Relaxed structures from a DFT study of these cases:
- trichloro(cyclopentadienyl)hafnium adsorbed on a full inhibitor layer of acetylacetone (enol) (bound by Hacac → C5H7O2* + ½ H2; 2.7 per nm²) on bare W(110)
- the reaction HfCpCl3 → Hf(C5H5)Cl2* + Cl* (HfCpCl3 = trichloro(cyclopentadienyl)hafnium) at a full inhibitor layer of acetylacetone (enol) (bound by Hacac → C5H7O2* + ½ H2; 2.7 per nm²) on bare W(110)
- the reaction [C5H7O2]* + HfCpCl3 → Cl* + [C5H7O2]Hf(C5H5)Cl2* (HfCpCl3 = trichloro(cyclopentadienyl)hafnium) at a full inhibitor layer of acetylacetone (enol) (bound by Hacac → C5H7O2* + ½ H2; 2.7 per nm²) on bare W(110)
- the reaction HfCpCl3 → C5H4Cl3Hf* + H* (by C-H scission; HfCpCl3 = trichloro(cyclopentadienyl)hafnium) at a full inhibitor layer of acetylacetone (enol) (bound by Hacac → C5H7O2* + ½ H2; 2.7 per nm²) on bare W(110)
- trichloro(cyclopentadienyl)hafnium adsorbed on a full inhibitor layer of acetylacetone (enol) (bound by Hacac → C5H7O2* + ½ H2; 2.7 per nm²), less one molecule per cell, on bare W(110)
- the reaction HfCpCl3 → Hf(C5H5)Cl2* + Cl* (HfCpCl3 = trichloro(cyclopentadienyl)hafnium) at a full inhibitor layer of acetylacetone (enol) (bound by Hacac → C5H7O2* + ½ H2; 2.7 per nm²), less one molecule per cell, on bare W(110)

They can include metastable forms and reference structures, such as a clean host or a free molecule. Learned potentials proposed many of the starting structures, and made any amorphous part.

A slab (C25Cl3H33HfO8W84), relaxed in r2SCAN+rVV10 with the first 42 atoms held:
154
Lattice="12.9382 0 0 -5.9863 11.47 0 0 0 27.5" pbc="T T F"
W 3.862 0.273 6
W 11.586 0.819 6
W 6.373 1.365 6
W 1.159 1.912 6
W 8.883 2.458 6
W 3.669 3.004 6
W -1.545 3.55 6
W 6.179 4.096 6
W 0.965 4.643 6
W 8.69 5.189 6
W 3.476 5.735 6
W -1.738 6.281 6
W 5.986 6.827 6
W 0.772 7.374 6
W 8.497 7.92 6
W 3.283 8.466 6
W -1.931 9.012 6
W 5.793 9.558 6
W 0.579 10.104 6
W -4.635 10.651 6
W 3.09 11.197 6
W 0 0 8.235
W 7.724 0.546 8.235
W 2.51 1.092 8.235
W 10.235 1.639 8.235
W 5.021 2.185 8.235
W -0.193 2.731 8.235
W 7.531 3.277 8.235
W 2.317 3.823 8.235
W 10.042 4.37 8.235
W 4.828 4.916 8.235
W -0.386 5.462 8.235
W 7.338 6.008 8.235
W 2.124 6.554 8.235
W -3.09 7.101 8.235
W 4.635 7.647 8.235
W -0.579 8.193 8.235
W 7.145 8.739 8.235
W 1.931 9.285 8.235
W -3.283 9.832 8.235
W 4.441 10.378 8.235
W -0.772 10.924 8.235
W 11.6 0.833 10.437
W 0.75 7.369 10.439
W -1.921 9.001 10.446
W 3.105 11.178 10.445
W 3.843 0.285 10.459
W 6.364 1.352 10.507
W 1.16 1.905 10.485
W 8.854 2.466 10.455
W 3.652 3.002 10.482
W -1.539 3.546 10.508
W 6.159 4.075 10.481
W 0.945 4.633 10.472
W 8.669 5.196 10.451
W 3.475 5.709 10.512
W -1.755 6.267 10.499
W 5.99 6.842 10.486
W 8.496 7.921 10.469
W 3.274 8.443 10.459
W 5.794 9.561 10.462
W 0.596 10.114 10.478
W -4.641 10.627 10.484
W 4.428 10.273 12.543
W 2.517 1 12.65
W 10.197 1.578 12.599
W 7.537 3.265 12.634
W 7.388 5.973 12.593
W 2.064 6.563 12.616
W -3.094 7.083 12.646
W -0.555 8.234 12.574
W -3.25 9.785 12.616
W 7.851 0.505 12.675
W -0.152 2.761 12.722
W 2.274 3.741 12.737
W 9.979 4.316 12.722
W 4.913 4.972 12.716
W -0.394 5.421 12.727
W 4.691 7.645 12.658
W 1.896 9.271 12.681
W -0.803 10.908 12.659
W 6.944 11.407 12.726
W 4.988 2.133 12.786
W 7.161 8.71 12.845
O 12.03 1.394 14.108
O 4.107 3.75 14.145
O 7.58 1.915 14.235
O -0.581 4.054 14.345
O 4.448 6.4 14.312
O 1.5 10.7 14.31
O -3.429 11.047 14.326
Cl -1.389 7.125 14.538
C 10.705 1.478 14.648
C 10.22 2.851 14.603
C 2.297 5.314 14.586
C 3.071 6.565 14.614
C 5.517 0.686 14.661
C 6.231 1.977 14.655
C -1.962 4.104 14.736
C 7.22 10.223 14.731
C 0.121 10.79 14.66
C -4.746 11.3 14.704
C 2.839 3.953 14.8
C 7.439 8.762 15.038
H 9.274 2.922 15.132
H 1.367 5.388 15.146
H 6.307 10.567 15.209
H 4.623 0.7 15.283
H 1.36 1.872 15.34
H 5.312 8.51 15.34
H 4.442 10.977 15.49
H 3.143 8.504 15.574
H 6.441 3.869 15.665
H 0.158 8.943 15.741
C 10.334 0.562 15.768
C 1.167 0.89 15.762
H 6.268 7.118 15.829
C 2.846 7.474 15.792
C 6.249 8.206 15.801
O -4.338 8.501 15.813
C 6.174 2.832 15.892
C -0.22 9.956 15.855
H 9.279 0.725 15.992
H -1.302 9.899 15.978
C -2.109 4.678 16.122
H 1.787 7.479 16.055
H 0.193 0.924 16.244
C 2.825 3.483 16.22
H 3.184 2.461 16.32
H 9.824 5.072 16.274
H -1.392 5.465 16.324
H 5.195 2.821 16.355
H 1.924 0.675 16.521
H 6.9 2.441 16.615
H 1.811 3.535 16.619
H 10.916 0.748 16.679
H 3.417 7.121 16.66
H 3.461 4.14 16.826
H 6.252 8.587 16.833
H 0.218 10.39 16.763
H -1.944 3.887 16.865
H 7.229 10.654 17.586
Hf -3.921 8.127 17.656
Cl -1.611 7.658 17.874
Cl 7.979 6.042 18.077
H -3.112 11.098 18.158
C -5.133 10.159 18.351
C -3.766 10.392 18.649
H 6.36 8.698 19.209
C 7.348 9.131 19.205
C -3.397 9.528 19.709
C -4.515 8.744 20.044
H -2.411 9.447 20.138
H 8.395 7.955 20.78

A slab (C25Cl3H33HfO8W84), relaxed in r2SCAN+rVV10 with the first 42 atoms held:
154
Lattice="12.9382 0 0 -5.9863 11.47 0 0 0 27.5" pbc="T T F"
W 3.862 0.273 6
W 11.586 0.819 6
W 6.373 1.365 6
W 1.159 1.912 6
W 8.883 2.458 6
W 3.669 3.004 6
W -1.545 3.55 6
W 6.179 4.096 6
W 0.965 4.643 6
W 8.69 5.189 6
W 3.476 5.735 6
W -1.738 6.281 6
W 5.986 6.827 6
W 0.772 7.374 6
W 8.497 7.92 6
W 3.283 8.466 6
W -1.931 9.012 6
W 5.793 9.558 6
W 0.579 10.104 6
W -4.635 10.651 6
W 3.09 11.197 6
W 0 0 8.235
W 7.724 0.546 8.235
W 2.51 1.092 8.235
W 10.235 1.639 8.235
W 5.021 2.185 8.235
W -0.193 2.731 8.235
W 7.531 3.277 8.235
W 2.317 3.823 8.235
W 10.042 4.37 8.235
W 4.828 4.916 8.235
W -0.386 5.462 8.235
W 7.338 6.008 8.235
W 2.124 6.554 8.235
W -3.09 7.101 8.235
W 4.635 7.647 8.235
W -0.579 8.193 8.235
W 7.145 8.739 8.235
W 1.931 9.285 8.235
W -3.283 9.832 8.235
W 4.441 10.378 8.235
W -0.772 10.924 8.235
W 11.598 0.838 10.433
W 8.658 5.189 10.435
W 0.764 7.374 10.424
W 3.84 0.279 10.476
W 6.369 1.35 10.511
W 1.161 1.901 10.484
W 8.853 2.467 10.461
W 3.658 2.998 10.481
W -1.544 3.538 10.483
W 6.158 4.074 10.477
W 0.949 4.641 10.471
W 3.481 5.712 10.509
W -1.749 6.277 10.467
W 5.99 6.842 10.482
W 8.509 7.939 10.486
W 3.271 8.443 10.461
W -1.915 9.009 10.46
W 5.796 9.563 10.458
W 0.592 10.104 10.496
W -4.641 10.637 10.502
W 3.104 11.184 10.45
W 4.421 10.282 12.533
W 10.224 1.592 12.63
W -0.378 5.438 12.642
W 7.372 5.983 12.592
W 2.052 6.557 12.624
W -3.12 7.042 12.607
W -0.576 8.174 12.614
W 7.876 0.515 12.68
W 2.523 0.988 12.677
W -0.143 2.767 12.688
W 7.538 3.27 12.652
W 2.295 3.735 12.725
W 10.012 4.371 12.658
W 4.919 4.982 12.712
W 4.678 7.648 12.657
W 1.883 9.274 12.691
W -3.212 9.801 12.692
W -0.768 10.951 12.684
W 6.915 11.431 12.707
W 4.994 2.147 12.783
W 7.128 8.724 12.839
O 11.965 1.482 14.101
O 4.16 3.741 14.153
O 7.661 1.93 14.252
O -0.49 4.147 14.304
O 4.426 6.4 14.301
O 1.509 10.713 14.302
O -3.48 11.128 14.372
Cl -2.202 8.232 14.509
C 6.31 2.031 14.645
C 2.309 5.261 14.571
C 3.045 6.536 14.613
C 5.563 0.752 14.662
C 10.675 1.664 14.701
C 10.271 3.065 14.666
C -1.859 4.277 14.664
C 7.131 10.276 14.681
C 0.141 10.842 14.694
C -4.819 11.347 14.706
C 2.881 3.914 14.788
H 1.366 5.308 15.112
C 7.236 8.814 15.063
H 6.207 10.665 15.108
H 9.333 3.205 15.194
H 5.085 8.68 15.224
H 4.677 0.792 15.293
H 1.245 1.898 15.422
H 6.537 3.931 15.643
H 3.041 8.458 15.618
H 4.408 11.193 15.599
H -1.412 6.081 15.722
C 10.292 0.783 15.844
C 1.054 0.898 15.8
C 2.788 7.413 15.81
C 5.972 8.378 15.78
H 0.12 9.009 15.811
C 6.25 2.901 15.873
C -1.997 5.173 15.857
H 5.94 7.296 15.896
O 8.306 8.535 15.939
C -0.131 10.062 15.942
H 9.234 0.952 16.049
H 9.899 5.453 16.015
H 1.727 7.369 16.064
C 2.863 3.425 16.2
H -1.18 10.13 16.226
H 0.07 0.897 16.26
H 3.207 2.395 16.286
H 5.265 2.911 16.323
H 1.799 0.66 16.567
H 6.96 2.503 16.608
H 1.854 3.491 16.606
H 3.366 7.064 16.675
H 10.859 1.004 16.758
H 3.511 4.067 16.81
H -1.635 4.665 16.76
H 5.924 8.85 16.77
H 0.478 10.464 16.762
H 6.948 10.674 17.731
Hf -4.217 8.119 17.759
Cl -1.875 7.831 17.929
Cl 7.822 5.943 18.004
C 7.458 10.113 18.498
H -3.456 11.055 18.54
C -4.143 10.314 18.922
H 5.949 8.593 19.117
C 6.934 9.021 19.228
C -3.858 9.367 19.937
C 7.938 8.565 20.119
H -2.91 9.245 20.435
H 7.849 7.723 20.788

A slab (C20H28O8W84), relaxed in r2SCAN+rVV10 with the first 42 atoms held:
140
Lattice="12.9382 0 0 -5.9863 11.47 0 0 0 25" pbc="T T F"
W 3.862 0.273 6
W 11.586 0.819 6
W 6.373 1.365 6
W 1.159 1.912 6
W 8.883 2.458 6
W 3.669 3.004 6
W -1.545 3.55 6
W 6.179 4.096 6
W 0.965 4.643 6
W 8.69 5.189 6
W 3.476 5.735 6
W -1.738 6.281 6
W 5.986 6.827 6
W 0.772 7.374 6
W 8.497 7.92 6
W 3.283 8.466 6
W -1.931 9.012 6
W 5.793 9.558 6
W 0.579 10.104 6
W -4.635 10.651 6
W 3.09 11.197 6
W 0 0 8.235
W 7.724 0.546 8.235
W 2.51 1.092 8.235
W 10.235 1.639 8.235
W 5.021 2.185 8.235
W -0.193 2.731 8.235
W 7.531 3.277 8.235
W 2.317 3.823 8.235
W 10.042 4.37 8.235
W 4.828 4.916 8.235
W -0.386 5.462 8.235
W 7.338 6.008 8.235
W 2.124 6.554 8.235
W -3.09 7.101 8.235
W 4.635 7.647 8.235
W -0.579 8.193 8.235
W 7.145 8.739 8.235
W 1.931 9.285 8.235
W -3.283 9.832 8.235
W 4.441 10.378 8.235
W -0.772 10.924 8.235
W 8.669 5.19 10.445
W 0.753 7.373 10.431
W -1.92 8.997 10.449
W 5.781 9.562 10.44
W 3.841 0.278 10.465
W 11.599 0.826 10.451
W 6.367 1.347 10.516
W 1.152 1.894 10.501
W 8.861 2.457 10.465
W 3.655 3.007 10.47
W -1.541 3.53 10.497
W 6.162 4.063 10.492
W 0.945 4.642 10.465
W 3.475 5.714 10.51
W -1.753 6.258 10.464
W 5.98 6.82 10.467
W 8.516 7.924 10.491
W 3.268 8.443 10.458
W 0.598 10.115 10.482
W -4.637 10.631 10.519
W 3.102 11.187 10.451
W 4.438 10.299 12.532
W 2.52 1.032 12.623
W 7.558 3.256 12.633
W -0.386 5.467 12.625
W 7.356 5.965 12.588
W 2.064 6.569 12.643
W -0.572 8.145 12.562
W -0.81 10.887 12.647
W 7.863 0.512 12.706
W 10.209 1.598 12.655
W -0.134 2.773 12.729
W 2.268 3.784 12.716
W 9.98 4.363 12.676
W 4.915 4.952 12.715
W -3.097 7.092 12.68
W 4.67 7.619 12.678
W 7.05 8.694 12.659
W 1.893 9.278 12.673
W -3.161 9.789 12.727
W 4.98 2.105 12.81
W 6.907 11.386 12.825
O 11.991 1.486 14.144
O 7.503 1.902 14.247
O 4.122 3.726 14.154
O -0.624 4.193 14.285
O 4.538 6.386 14.341
O -3.541 8.428 14.315
O 1.491 10.646 14.316
O -3.596 11.173 14.276
C 2.359 5.314 14.616
C 3.157 6.555 14.628
C 8.014 8.435 14.648
C 5.508 0.569 14.746
C 10.691 1.628 14.729
C 6.152 1.895 14.697
C 10.23 3.002 14.741
C -1.994 4.272 14.688
C 0.108 10.702 14.652
C -4.941 11.094 14.749
C 2.843 3.931 14.768
C 7.413 9.751 14.79
H 9.271 3.08 15.246
H 1.422 5.419 15.159
H 4.589 0.562 15.328
H 7.917 6.381 15.282
H -0.023 8.677 15.357
H 6.5 9.716 15.376
H 4.633 11.116 15.517
H -1.794 6.212 15.587
C 7.638 7.378 15.649
H 3.41 8.46 15.592
H 6.285 3.791 15.707
C -0.288 9.688 15.69
C 10.329 0.662 15.807
H 0.888 1.509 15.769
H 6.56 7.379 15.817
C 2.971 7.48 15.801
H 9.245 0.666 15.927
C 6.074 2.742 15.938
C -2.151 5.212 15.851
H -1.366 9.714 15.855
C 0.863 0.447 15.991
H 2.947 2.211 16.04
H 1.911 7.621 16.011
C 2.675 3.265 16.089
H 9.739 5.287 16.138
H 5.099 2.681 16.41
H 1.632 3.341 16.397
H -0.089 0.22 16.465
H 8.157 7.543 16.603
H 0.229 9.884 16.639
H 1.662 0.208 16.703
H 6.823 2.381 16.653
H -1.58 4.848 16.715
H 3.454 7.06 16.693
H 10.792 0.91 16.77
H 3.287 3.761 16.852

A slab (C20Cl3H26HfO6W84), relaxed in r2SCAN+rVV10 with the first 42 atoms held:
140
Lattice="12.9382 0 0 -5.9863 11.47 0 0 0 25" pbc="T T F"
W 3.862 0.273 6
W 11.586 0.819 6
W 6.373 1.365 6
W 1.159 1.912 6
W 8.883 2.458 6
W 3.669 3.004 6
W -1.545 3.55 6
W 6.179 4.096 6
W 0.965 4.643 6
W 8.69 5.189 6
W 3.476 5.735 6
W -1.738 6.281 6
W 5.986 6.827 6
W 0.772 7.374 6
W 8.497 7.92 6
W 3.283 8.466 6
W -1.931 9.012 6
W 5.793 9.558 6
W 0.579 10.104 6
W -4.635 10.651 6
W 3.09 11.197 6
W 0 0 8.235
W 7.724 0.546 8.235
W 2.51 1.092 8.235
W 10.235 1.639 8.235
W 5.021 2.185 8.235
W -0.193 2.731 8.235
W 7.531 3.277 8.235
W 2.317 3.823 8.235
W 10.042 4.37 8.235
W 4.828 4.916 8.235
W -0.386 5.462 8.235
W 7.338 6.008 8.235
W 2.124 6.554 8.235
W -3.09 7.101 8.235
W 4.635 7.647 8.235
W -0.579 8.193 8.235
W 7.145 8.739 8.235
W 1.931 9.285 8.235
W -3.283 9.832 8.235
W 4.441 10.378 8.235
W -0.772 10.924 8.235
W 11.594 0.827 10.45
W 8.671 5.204 10.44
W 3.844 0.286 10.457
W 6.367 1.344 10.509
W 1.151 1.889 10.501
W 8.863 2.46 10.455
W 3.662 3.009 10.471
W -1.538 3.531 10.503
W 6.165 4.082 10.488
W 0.961 4.629 10.472
W 3.48 5.731 10.453
W -1.76 6.251 10.462
W 5.985 6.82 10.481
W 0.768 7.372 10.455
W 8.496 7.918 10.519
W 3.275 8.448 10.457
W -1.921 8.984 10.451
W 5.786 9.566 10.451
W 0.606 10.11 10.488
W -4.641 10.629 10.519
W 3.091 11.184 10.461
W -0.611 8.118 12.534
W 4.42 10.328 12.544
W 2.556 1.117 12.619
W 7.569 3.286 12.56
W -0.38 5.448 12.644
W 2.059 6.509 12.617
W -0.83 10.856 12.631
W 7.837 0.517 12.734
W 10.192 1.605 12.662
W -0.117 2.783 12.728
W 2.372 3.823 12.67
W 9.973 4.361 12.671
W 4.84 4.887 12.681
W 7.301 6.019 12.669
W -3.134 7.079 12.696
W 4.613 7.665 12.659
W 7.056 8.718 12.724
W 1.921 9.28 12.742
W -3.168 9.828 12.692
W 4.996 2.115 12.822
W 6.91 11.4 12.826
O 11.997 1.499 14.144
O 7.227 1.947 14.125
O -3.505 11.23 14.243
O -0.666 4.191 14.285
O -3.514 8.522 14.273
O 1.35 10.705 14.325
C 5.301 0.558 14.604
C 10.699 1.621 14.732
C 10.2 2.983 14.728
C -2.039 4.267 14.692
C 8.07 8.564 14.715
C 7.446 9.907 14.743
C -0.04 10.7 14.665
C -4.849 11.231 14.699
C 5.938 1.885 14.786
Cl 1.597 7.676 14.782
Cl 6.012 5.262 14.881
H 4.355 0.521 15.14
Hf 3.468 5.894 15.074
H 9.239 3.042 15.235
Cl 4.621 8.112 15.218
H 6.573 9.891 15.39
H 4.67 11.11 15.537
H -1.854 6.189 15.636
H 1.256 1.665 15.688
H 0.978 4.061 15.715
H 8.261 6.703 15.748
H -0.345 8.798 15.699
C 10.368 0.656 15.822
C 1.033 0.623 15.926
H 3.391 2.893 15.897
C -2.181 5.174 15.881
C 7.926 7.72 15.949
C -0.429 9.869 15.859
H 9.287 0.652 15.972
H -1.473 10.076 16.097
C 6.129 2.278 16.224
H 9.716 5.215 16.199
H 6.555 3.275 16.324
C 1.831 4.435 16.262
H 6.898 7.687 16.3
H 0.04 0.576 16.367
C 3.106 3.819 16.372
H 1.757 0.272 16.671
H 6.818 1.56 16.686
H -1.579 4.8 16.721
H 8.561 8.144 16.737
H 0.191 10.14 16.724
H 10.851 0.915 16.772
H 5.192 2.231 16.776
C 1.869 5.635 17.01
H 1.051 6.329 17.124
C 3.92 4.647 17.184
H 4.947 4.463 17.456
C 3.161 5.779 17.565
H 3.505 6.597 18.181

A slab (C20Cl3H26HfO6W84), relaxed in r2SCAN+rVV10 with the first 42 atoms held:
140
Lattice="12.9382 0 0 -5.9863 11.47 0 0 0 25" pbc="T T F"
W 3.862 0.273 6
W 11.586 0.819 6
W 6.373 1.365 6
W 1.159 1.912 6
W 8.883 2.458 6
W 3.669 3.004 6
W -1.545 3.55 6
W 6.179 4.096 6
W 0.965 4.643 6
W 8.69 5.189 6
W 3.476 5.735 6
W -1.738 6.281 6
W 5.986 6.827 6
W 0.772 7.374 6
W 8.497 7.92 6
W 3.283 8.466 6
W -1.931 9.012 6
W 5.793 9.558 6
W 0.579 10.104 6
W -4.635 10.651 6
W 3.09 11.197 6
W 0 0 8.235
W 7.724 0.546 8.235
W 2.51 1.092 8.235
W 10.235 1.639 8.235
W 5.021 2.185 8.235
W -0.193 2.731 8.235
W 7.531 3.277 8.235
W 2.317 3.823 8.235
W 10.042 4.37 8.235
W 4.828 4.916 8.235
W -0.386 5.462 8.235
W 7.338 6.008 8.235
W 2.124 6.554 8.235
W -3.09 7.101 8.235
W 4.635 7.647 8.235
W -0.579 8.193 8.235
W 7.145 8.739 8.235
W 1.931 9.285 8.235
W -3.283 9.832 8.235
W 4.441 10.378 8.235
W -0.772 10.924 8.235
W 11.598 0.831 10.447
W 8.676 5.201 10.442
W 3.276 8.451 10.443
W -1.929 8.996 10.434
W 5.787 9.569 10.445
W 3.097 11.196 10.447
W 3.843 0.285 10.451
W 6.366 1.345 10.497
W 1.157 1.9 10.508
W 8.863 2.463 10.454
W 3.663 3.006 10.468
W -1.534 3.537 10.51
W 6.166 4.074 10.477
W 0.968 4.635 10.494
W 3.466 5.716 10.46
W -1.746 6.26 10.481
W 5.987 6.82 10.474
W 0.765 7.371 10.468
W 8.495 7.917 10.514
W 0.597 10.104 10.483
W -4.648 10.628 10.522
W 2.556 1.102 12.617
W 10.19 1.594 12.646
W 7.562 3.29 12.565
W 4.859 4.882 12.636
W 4.559 7.676 12.622
W -0.558 8.152 12.591
W 4.429 10.325 12.55
W -0.824 10.83 12.632
W 7.835 0.542 12.725
W 9.971 4.363 12.683
W -0.374 5.426 12.658
W 7.293 6.013 12.662
W 2.104 6.567 12.672
W -3.157 7.087 12.666
W 7.002 8.708 12.744
W 1.964 9.329 12.679
W -3.173 9.813 12.678
W 5.004 2.094 12.787
W -0.138 2.786 12.752
W 2.376 3.817 12.763
W 6.905 11.401 12.824
O 11.993 1.469 14.152
O 7.2 1.952 14.154
O -3.512 11.218 14.237
O -0.757 4.108 14.278
O -3.543 8.506 14.254
O 1.379 10.688 14.299
C 5.298 0.535 14.594
Cl 0.329 6.861 14.557
C 10.682 1.553 14.719
C 10.146 2.897 14.739
C -2.116 4.188 14.714
C 8.042 8.552 14.7
C 7.432 9.904 14.732
C -0.005 10.691 14.669
C -4.849 11.221 14.702
C 5.886 1.884 14.767
Cl 5.995 5.257 14.892
H 4.355 0.466 15.134
Hf 3.592 5.953 15.07
H 9.178 2.925 15.233
Cl 2.329 3.874 15.363
H 6.573 9.905 15.397
H 4.649 11.014 15.442
H 1.241 1.633 15.747
H -2.052 6.116 15.696
C 10.351 0.549 15.773
H 8.237 6.704 15.759
H 2.321 8.784 15.782
H 9.27 0.541 15.925
C 1.028 0.585 15.948
C -2.28 5.073 15.919
C 7.895 7.722 15.941
H 0.113 8.896 15.869
C -0.3 9.9 15.91
H 4.963 8.625 15.984
H -1.38 9.814 16.039
C 5.907 2.372 16.189
H 6.514 3.266 16.299
H 9.624 5.019 16.264
H 6.862 7.688 16.27
C 2.855 8.013 16.314
H 0.035 0.515 16.384
C 4.264 7.937 16.436
H 4.891 2.598 16.521
H 1.753 0.215 16.684
H 10.838 0.764 16.731
H -1.628 4.733 16.734
H 8.507 8.158 16.742
H 6.318 1.596 16.846
H 0.121 10.407 16.788
C 2.301 6.923 17.022
H 1.253 6.683 17.113
C 4.574 6.81 17.236
H 5.56 6.473 17.514
C 3.364 6.175 17.585
H 3.263 5.273 18.169

A slab (C20Cl3H26HfO6W84), relaxed in r2SCAN+rVV10 with the first 42 atoms held:
140
Lattice="12.9382 0 0 -5.9863 11.47 0 0 0 25" pbc="T T F"
W 3.862 0.273 6
W 11.586 0.819 6
W 6.373 1.365 6
W 1.159 1.912 6
W 8.883 2.458 6
W 3.669 3.004 6
W -1.545 3.55 6
W 6.179 4.096 6
W 0.965 4.643 6
W 8.69 5.189 6
W 3.476 5.735 6
W -1.738 6.281 6
W 5.986 6.827 6
W 0.772 7.374 6
W 8.497 7.92 6
W 3.283 8.466 6
W -1.931 9.012 6
W 5.793 9.558 6
W 0.579 10.104 6
W -4.635 10.651 6
W 3.09 11.197 6
W 0 0 8.235
W 7.724 0.546 8.235
W 2.51 1.092 8.235
W 10.235 1.639 8.235
W 5.021 2.185 8.235
W -0.193 2.731 8.235
W 7.531 3.277 8.235
W 2.317 3.823 8.235
W 10.042 4.37 8.235
W 4.828 4.916 8.235
W -0.386 5.462 8.235
W 7.338 6.008 8.235
W 2.124 6.554 8.235
W -3.09 7.101 8.235
W 4.635 7.647 8.235
W -0.579 8.193 8.235
W 7.145 8.739 8.235
W 1.931 9.285 8.235
W -3.283 9.832 8.235
W 4.441 10.378 8.235
W -0.772 10.924 8.235
W 11.598 0.831 10.443
W 8.672 5.204 10.439
W -1.933 8.996 10.431
W 3.098 11.194 10.442
W 3.845 0.285 10.457
W 6.364 1.348 10.502
W 1.153 1.889 10.498
W 8.863 2.467 10.451
W 3.662 3.003 10.474
W -1.532 3.54 10.508
W 6.165 4.079 10.485
W 0.965 4.631 10.49
W 3.481 5.732 10.462
W -1.75 6.262 10.485
W 5.981 6.82 10.489
W 0.76 7.367 10.462
W 8.492 7.916 10.513
W 3.275 8.444 10.453
W 5.787 9.563 10.452
W 0.6 10.099 10.479
W -4.644 10.632 10.514
W 4.431 10.34 12.532
W 2.559 1.106 12.629
W 10.198 1.605 12.643
W 7.56 3.29 12.557
W -0.562 8.159 12.591
W -0.816 10.824 12.63
W 7.849 0.534 12.706
W 2.387 3.8 12.672
W 9.975 4.369 12.677
W 4.855 4.868 12.667
W -0.375 5.422 12.678
W 7.293 6.019 12.676
W 2.095 6.535 12.663
W -3.155 7.089 12.668
W 4.558 7.674 12.701
W 7.046 8.716 12.718
W 1.944 9.32 12.653
W -3.168 9.814 12.681
W 5.003 2.082 12.845
W -0.119 2.791 12.752
W 6.913 11.397 12.817
O 12 1.471 14.139
O 7.2 1.935 14.12
O -3.495 11.218 14.246
O -0.707 4.111 14.319
O -3.531 8.513 14.266
O 1.472 10.684 14.298
C 5.349 0.462 14.599
Cl 0.329 6.924 14.553
C 10.692 1.567 14.714
C 10.165 2.917 14.719
C -2.08 4.203 14.709
C 8.053 8.564 14.707
C 7.436 9.913 14.729
C 0.097 10.64 14.661
C -4.841 11.231 14.691
C 5.922 1.82 14.8
Cl 6.079 5.246 14.897
Hf 3.601 5.847 15.045
H 4.417 0.358 15.154
H 9.198 2.954 15.215
Cl 4.435 8.149 15.297
H 6.566 9.903 15.38
H 4.684 11.047 15.496
H 1.23 1.674 15.672
H -2.019 6.124 15.705
C 10.367 0.586 15.789
H 0.935 4.327 15.766
H 8.258 6.726 15.778
C 1.034 0.627 15.916
H 9.285 0.564 15.932
C -2.271 5.083 15.914
C 7.892 7.738 15.949
H 0.501 8.962 15.94
C -0.136 9.843 15.915
H 3.19 2.897 16.022
H -1.179 9.528 15.988
C 6.087 2.221 16.236
H 9.622 5.046 16.222
H 6.481 3.23 16.336
C 1.825 4.632 16.299
H 6.853 7.69 16.266
H 0.047 0.561 16.366
C 3.014 3.873 16.447
H 1.773 0.294 16.655
H 10.841 0.84 16.745
H 6.789 1.528 16.719
H 5.138 2.151 16.768
H -1.654 4.731 16.751
H 8.488 8.189 16.753
H 0.108 10.456 16.791
C 2.01 5.859 16.985
H 1.288 6.657 17.067
C 3.924 4.635 17.224
H 4.922 4.344 17.506
C 3.305 5.861 17.553
H 3.746 6.662 18.126
